Relaxed structures from a DFT study of cyclo[CH(SiH2)CHCHCHCH] adsorbed on Si-terminated C49-TiSi2(021) (axes a < c < b)

They can include metastable forms and reference structures, such as a clean host or a free molecule. Learned potentials proposed many of the starting structures, and made any amorphous part.

A slab (C5H7Si61Ti30), relaxed in rev-vdW-DF2 with the first 50 atoms held:
103
Lattice="11.7086 0 0 -1.6479 11.592 0 0 0 25" pbc="T T F"
Si 1.822 2.099 6
Si 10.859 4.418 6
Si 8.188 6.736 6
Si 5.517 9.055 6
Si 2.845 11.373 6
Si 8.806 2.053 6.371
Si 6.135 4.371 6.371
Si 3.464 6.689 6.371
Si 0.793 9.008 6.371
Si 9.83 11.326 6.371
Ti 7.108 0.096 7.026
Ti 4.437 2.414 7.026
Ti 1.766 4.732 7.026
Ti -0.906 7.051 7.026
Ti 8.132 9.369 7.026
Ti 11.299 2.226 7.299
Ti 8.627 4.544 7.299
Ti 5.956 6.863 7.299
Ti 3.285 9.181 7.299
Ti 0.614 11.499 7.299
Si 9.6 0.269 7.954
Si 6.929 2.587 7.954
Si 4.258 4.906 7.954
Si 1.586 7.224 7.954
Si -1.085 9.543 7.954
Si 4.876 0.222 8.325
Si 2.205 2.541 8.325
Si -0.466 4.859 8.325
Si 8.571 7.177 8.325
Si 5.9 9.496 8.325
Si 0.732 0.844 9.162
Si 9.77 3.162 9.162
Si 7.098 5.481 9.162
Si 4.427 7.799 9.162
Si 1.756 10.117 9.162
Si 7.717 0.797 9.533
Si 5.045 3.115 9.533
Si 2.374 5.434 9.533
Si -0.297 7.752 9.533
Si 8.74 10.07 9.533
Ti 3.347 1.158 10.188
Ti 0.676 3.477 10.188
Ti 9.713 5.795 10.188
Ti 7.042 8.114 10.188
Ti 4.371 10.432 10.188
Ti 10.209 0.97 10.46
Ti 7.538 3.289 10.46
Ti 4.866 5.607 10.46
Ti 2.195 7.926 10.46
Ti -0.476 10.244 10.46
Si 5.844 1.339 11.127
Si 3.163 3.663 11.123
Si 0.501 5.973 11.136
Si 9.555 8.291 11.131
Si 6.854 10.62 11.152
Si 1.139 1.321 11.505
Si 10.178 3.621 11.5
Si 7.477 5.909 11.471
Si 4.799 8.244 11.48
Si 2.156 10.589 11.501
Si 8.71 1.909 12.319
Si 6.025 4.239 12.325
Si 3.345 6.566 12.321
Si 0.685 8.894 12.322
Si 9.731 11.22 12.33
Si 3.913 1.856 12.761
Si 1.254 4.146 12.808
Si 10.307 6.458 12.835
Si 7.695 8.773 12.76
Si 4.938 11.117 12.846
Ti 11.246 2.185 13.336
Ti 8.585 4.454 13.304
Ti 5.887 6.806 13.3
Ti 3.214 9.132 13.324
Ti 0.575 11.458 13.328
Ti 6.457 2.06 13.605
Ti 3.791 4.37 13.597
Ti 1.12 6.688 13.616
Ti 10.188 9.032 13.635
Ti 7.502 11.289 13.658
Si 8.325 6.891 14.235
Si 4.706 0.21 14.325
Si 5.732 9.256 14.279
Si 2.136 2.451 14.363
Si -0.537 4.749 14.372
Si 8.885 2.161 14.623
Si 6.23 4.495 14.639
Si 3.574 6.784 14.638
Si 0.932 9.121 14.63
Si 9.964 11.505 14.632
H 10.197 9.033 15.585
H 7.036 11.294 15.703
C 6.757 10.204 15.764
Si 8.969 8.165 16.018
H 4.586 10.732 16.121
C 5.35 9.951 16.186
C 7.636 9.365 16.702
H 9.556 7.447 17.192
C 5.372 8.954 17.239
H 8.249 10.062 17.316
C 6.648 8.617 17.547
H 4.475 8.545 17.703
H 6.943 7.883 18.297

A slab (C5H7Si61Ti30), relaxed in rev-vdW-DF2 with the first 50 atoms held:
103
Lattice="11.7086 0 0 -1.6479 11.592 0 0 0 25" pbc="T T F"
Si 1.822 2.099 6
Si 10.859 4.418 6
Si 8.188 6.736 6
Si 5.517 9.055 6
Si 2.845 11.373 6
Si 8.806 2.053 6.371
Si 6.135 4.371 6.371
Si 3.464 6.689 6.371
Si 0.793 9.008 6.371
Si 9.83 11.326 6.371
Ti 7.108 0.096 7.026
Ti 4.437 2.414 7.026
Ti 1.766 4.732 7.026
Ti -0.906 7.051 7.026
Ti 8.132 9.369 7.026
Ti 11.299 2.226 7.299
Ti 8.627 4.544 7.299
Ti 5.956 6.863 7.299
Ti 3.285 9.181 7.299
Ti 0.614 11.499 7.299
Si 9.6 0.269 7.954
Si 6.929 2.587 7.954
Si 4.258 4.906 7.954
Si 1.586 7.224 7.954
Si -1.085 9.543 7.954
Si 4.876 0.222 8.325
Si 2.205 2.541 8.325
Si -0.466 4.859 8.325
Si 8.571 7.177 8.325
Si 5.9 9.496 8.325
Si 0.732 0.844 9.162
Si 9.77 3.162 9.162
Si 7.098 5.481 9.162
Si 4.427 7.799 9.162
Si 1.756 10.117 9.162
Si 7.717 0.797 9.533
Si 5.045 3.115 9.533
Si 2.374 5.434 9.533
Si -0.297 7.752 9.533
Si 8.74 10.07 9.533
Ti 3.347 1.158 10.188
Ti 0.676 3.477 10.188
Ti 9.713 5.795 10.188
Ti 7.042 8.114 10.188
Ti 4.371 10.432 10.188
Ti 10.209 0.97 10.46
Ti 7.538 3.289 10.46
Ti 4.866 5.607 10.46
Ti 2.195 7.926 10.46
Ti -0.476 10.244 10.46
Si 5.843 1.341 11.134
Si 3.174 3.653 11.142
Si 0.49 5.979 11.146
Si 9.546 8.282 11.142
Si 6.869 10.61 11.129
Si 1.127 1.291 11.475
Si 10.158 3.618 11.486
Si 7.527 5.948 11.499
Si 4.839 8.271 11.518
Si 2.165 10.601 11.501
Si 8.69 1.937 12.31
Si 6.045 4.262 12.315
Si 3.352 6.567 12.319
Si 0.697 8.905 12.313
Si 9.727 11.187 12.297
Si 7.633 8.79 12.806
Si 4.957 11.11 12.799
Si 3.949 1.836 12.857
Si 1.244 4.166 12.875
Si 10.309 6.462 12.899
Ti 11.229 2.124 13.254
Ti 8.577 4.488 13.34
Ti 5.977 6.808 13.32
Ti 3.241 9.172 13.335
Ti 0.561 11.455 13.318
Ti 3.82 4.388 13.537
Ti 6.454 2.055 13.606
Ti 1.136 6.742 13.56
Ti 10.17 8.998 13.61
Ti 7.491 11.336 13.599
Si 2.041 2.381 14.302
Si 4.812 0.115 14.361
Si -0.634 4.583 14.393
Si 8.473 7.097 14.364
Si 5.839 9.435 14.364
Si 8.9 2.164 14.617
Si 6.23 4.471 14.633
Si 3.771 6.932 14.626
Si 0.881 9.176 14.623
Si 9.914 11.426 14.599
H 0.77 6.586 15.398
Si 2.114 5.953 15.941
C 1.874 2.845 16.224
C -0.108 4.274 16.309
C 1.435 4.295 16.543
C 0.677 2.093 16.732
H 2.822 2.568 16.71
C 11.284 2.88 16.758
H -0.634 5.056 16.883
H 0.709 1.038 17.009
H 10.291 2.557 17.068
H 2.251 6.784 17.184
H 1.56 4.382 17.643

A slab (C5H7Si61Ti30), relaxed in rev-vdW-DF2 with the first 50 atoms held:
103
Lattice="11.7086 0 0 -1.6479 11.592 0 0 0 25" pbc="T T F"
Si 1.822 2.099 6
Si 10.859 4.418 6
Si 8.188 6.736 6
Si 5.517 9.055 6
Si 2.845 11.373 6
Si 8.806 2.053 6.371
Si 6.135 4.371 6.371
Si 3.464 6.689 6.371
Si 0.793 9.008 6.371
Si 9.83 11.326 6.371
Ti 7.108 0.096 7.026
Ti 4.437 2.414 7.026
Ti 1.766 4.732 7.026
Ti -0.906 7.051 7.026
Ti 8.132 9.369 7.026
Ti 11.299 2.226 7.299
Ti 8.627 4.544 7.299
Ti 5.956 6.863 7.299
Ti 3.285 9.181 7.299
Ti 0.614 11.499 7.299
Si 9.6 0.269 7.954
Si 6.929 2.587 7.954
Si 4.258 4.906 7.954
Si 1.586 7.224 7.954
Si -1.085 9.543 7.954
Si 4.876 0.222 8.325
Si 2.205 2.541 8.325
Si -0.466 4.859 8.325
Si 8.571 7.177 8.325
Si 5.9 9.496 8.325
Si 0.732 0.844 9.162
Si 9.77 3.162 9.162
Si 7.098 5.481 9.162
Si 4.427 7.799 9.162
Si 1.756 10.117 9.162
Si 7.717 0.797 9.533
Si 5.045 3.115 9.533
Si 2.374 5.434 9.533
Si -0.297 7.752 9.533
Si 8.74 10.07 9.533
Ti 3.347 1.158 10.188
Ti 0.676 3.477 10.188
Ti 9.713 5.795 10.188
Ti 7.042 8.114 10.188
Ti 4.371 10.432 10.188
Ti 10.209 0.97 10.46
Ti 7.538 3.289 10.46
Ti 4.866 5.607 10.46
Ti 2.195 7.926 10.46
Ti -0.476 10.244 10.46
Si 5.857 1.34 11.148
Si 9.54 8.306 11.148
Si 6.867 10.611 11.127
Si 3.179 3.644 11.154
Si 0.495 5.984 11.158
Si 1.147 1.288 11.468
Si 10.147 3.625 11.466
Si 7.503 5.946 11.496
Si 4.835 8.272 11.511
Si 2.161 10.579 11.502
Si 6.025 4.242 12.326
Si 3.359 6.568 12.314
Si 0.679 8.875 12.33
Si 8.718 1.945 12.352
Si 9.74 11.226 12.351
Si 1.252 4.142 12.808
Si 7.618 8.784 12.816
Si 4.95 11.096 12.81
Si 3.972 1.814 12.869
Si 10.278 6.51 12.878
Ti 11.268 2.178 13.168
Ti 8.552 4.497 13.284
Ti 5.927 6.794 13.315
Ti 3.227 9.129 13.334
Ti 0.579 11.425 13.288
Ti 3.75 4.386 13.641
Ti 7.48 11.321 13.554
Ti 6.524 2.032 13.654
Ti 1.153 6.665 13.663
Ti 10.127 9.068 13.658
Si 11.014 4.625 14.215
Si 2.058 2.335 14.269
Si 4.815 0.096 14.376
Si 8.454 7.099 14.378
Si 5.823 9.416 14.363
Si 6.218 4.456 14.634
Si 3.685 6.883 14.614
Si 0.855 9.133 14.636
Si 9.055 2.103 14.747
Si 9.819 11.577 14.744
H 1.068 6.166 15.521
Si 2.184 5.023 15.774
C -0.536 3.914 16.024
C -0.037 1.459 16.102
C 1.276 2.283 16.055
C 10.504 2.506 16.094
C 0.918 3.713 16.484
H 2.054 1.839 16.699
H 10.641 4.637 16.665
H -0.081 0.889 17.048
H 9.948 2.421 17.045
H 2.827 5.632 17
H 0.97 3.802 17.586

A slab (C5H7Si61Ti30), relaxed in rev-vdW-DF2 with the first 50 atoms held:
103
Lattice="11.7086 0 0 -1.6479 11.592 0 0 0 25" pbc="T T F"
Si 1.822 2.099 6
Si 10.859 4.418 6
Si 8.188 6.736 6
Si 5.517 9.055 6
Si 2.845 11.373 6
Si 8.806 2.053 6.371
Si 6.135 4.371 6.371
Si 3.464 6.689 6.371
Si 0.793 9.008 6.371
Si 9.83 11.326 6.371
Ti 7.108 0.096 7.026
Ti 4.437 2.414 7.026
Ti 1.766 4.732 7.026
Ti -0.906 7.051 7.026
Ti 8.132 9.369 7.026
Ti 11.299 2.226 7.299
Ti 8.627 4.544 7.299
Ti 5.956 6.863 7.299
Ti 3.285 9.181 7.299
Ti 0.614 11.499 7.299
Si 9.6 0.269 7.954
Si 6.929 2.587 7.954
Si 4.258 4.906 7.954
Si 1.586 7.224 7.954
Si -1.085 9.543 7.954
Si 4.876 0.222 8.325
Si 2.205 2.541 8.325
Si -0.466 4.859 8.325
Si 8.571 7.177 8.325
Si 5.9 9.496 8.325
Si 0.732 0.844 9.162
Si 9.77 3.162 9.162
Si 7.098 5.481 9.162
Si 4.427 7.799 9.162
Si 1.756 10.117 9.162
Si 7.717 0.797 9.533
Si 5.045 3.115 9.533
Si 2.374 5.434 9.533
Si -0.297 7.752 9.533
Si 8.74 10.07 9.533
Ti 3.347 1.158 10.188
Ti 0.676 3.477 10.188
Ti 9.713 5.795 10.188
Ti 7.042 8.114 10.188
Ti 4.371 10.432 10.188
Ti 10.209 0.97 10.46
Ti 7.538 3.289 10.46
Ti 4.866 5.607 10.46
Ti 2.195 7.926 10.46
Ti -0.476 10.244 10.46
Si 5.864 1.32 11.08
Si 3.159 3.68 11.133
Si 9.538 8.292 11.137
Si 6.883 10.615 11.129
Si 0.508 5.967 11.16
Si 1.106 1.274 11.489
Si 10.2 3.613 11.493
Si 7.461 5.975 11.466
Si 4.831 8.252 11.508
Si 2.134 10.564 11.486
Si 6.043 4.21 12.338
Si 3.359 6.558 12.329
Si 0.679 8.877 12.324
Si 9.683 11.214 12.346
Si 8.755 1.995 12.452
Si 3.95 1.861 12.728
Si 4.959 11.039 12.716
Si 10.313 6.489 12.816
Si 7.615 8.797 12.787
Si 1.267 4.153 12.906
Ti 8.586 4.619 13.16
Ti 3.225 9.112 13.319
Ti 0.563 11.435 13.341
Ti 11.29 2.169 13.378
Ti 5.934 6.793 13.357
Ti 6.483 1.925 13.515
Ti 3.859 4.404 13.612
Ti 1.121 6.694 13.645
Ti 10.147 9.028 13.616
Ti 7.387 11.349 13.622
Si 4.753 0.071 14.168
Si 2.154 2.292 14.309
Si 8.484 7.123 14.336
Si 5.796 9.329 14.322
Si -0.624 4.737 14.437
Si 3.569 6.833 14.639
Si 0.857 9.108 14.64
Si 6.492 4.466 14.655
Si 9.84 11.441 14.666
Si 9.214 2.908 14.824
C 7.399 1.136 15.368
H 4.01 4.476 15.531
H 7.963 0.211 15.619
C 5.886 0.96 15.622
Si 3.681 2.998 15.965
C 7.878 2.364 16.14
C 6.601 3.246 16.232
H 5.765 0.062 16.254
C 5.414 2.232 16.389
H 8.286 2.13 17.141
H 6.641 3.934 17.094
H 2.994 3.321 17.258
H 5.345 1.966 17.462
